Relaxed crystal structures

HgTi(AsO4)2 (C2/m), relaxed in r2SCAN+rVV10:
{"group": "C2/m", "cell": {"a": 8.366, "b": 5.489, "c": 7.307, "beta": 96.56}, "sites": [["Hg", "2a", 0, 0, 0], ["Ti", "2c", 0, 0, 0.5], ["As", "4i", 0.3384, 0, 0.2859], ["O", "4i", 0.2192, 0, 0.4554], ["O", "4i", 0.245, 0, 0.0698], ["O", "8j", 0.0416, 0.251, 0.6925]]}

TiO2 (I-42d), relaxed in r2SCAN+rVV10:
{"group": "I-42d", "cell": {"a": 5.783, "c": 8.318}, "sites": [["Ti", "4a", 0, 0, 0], ["O", "8d", 0.0521, 0.25, 0.125]]}

TiO2 (P42/nmc), relaxed in r2SCAN+rVV10:
{"group": "P4_2/nmc", "origin": 1, "cell": {"a": 3.362, "c": 5.157}, "sites": [["Ti", "2a", 0, 0, 0], ["O", "4d", 0, 0.5, 0.1654]]}

TiGe3O8 (P-4m2), relaxed in r2SCAN+rVV10:
{"group": "P-4m2", "cell": {"a": 6.093, "c": 3.914}, "sites": [["Ti", "1a", 0, 0, 0], ["Ge", "1b", 0.5, 0.5, 0], ["Ge", "2g", 0, 0.5, -0.0063], ["O", "4j", 0.255, 0, 0.2415], ["O", "4k", 0.2491, 0.5, 0.2302]]}

TiGeSi2O8 (P-4m2), relaxed in r2SCAN+rVV10:
{"group": "P-4m2", "cell": {"a": 5.901, "c": 4.024}, "sites": [["Ti", "1a", 0, 0, 0], ["Ge", "1b", 0.5, 0.5, 0], ["Si", "2g", 0, 0.5, -0.0101], ["O", "4j", 0.2665, 0, 0.2269], ["O", "4k", 0.2362, 0.5, 0.2101]]}

SrTiTeO6 (P312), relaxed in r2SCAN+rVV10:
{"group": "P312", "cell": {"a": 5.188, "c": 5.307}, "sites": [["Sr", "1a", 0, 0, 0], ["Ti", "1d", "1/3", "2/3", 0.5], ["Te", "1f", "2/3", "1/3", 0.5], ["O", "6l", 0.385, 0.0058, 0.2963]]}

LaTiSbO6 (P312), relaxed in r2SCAN+rVV10:
{"group": "P312", "cell": {"a": 5.217, "c": 5.156}, "sites": [["La", "1a", 0, 0, 0], ["Ti", "1d", "1/3", "2/3", 0.5], ["Sb", "1f", "2/3", "1/3", 0.5], ["O", "6l", 0.3737, -0.002, 0.2877]]}
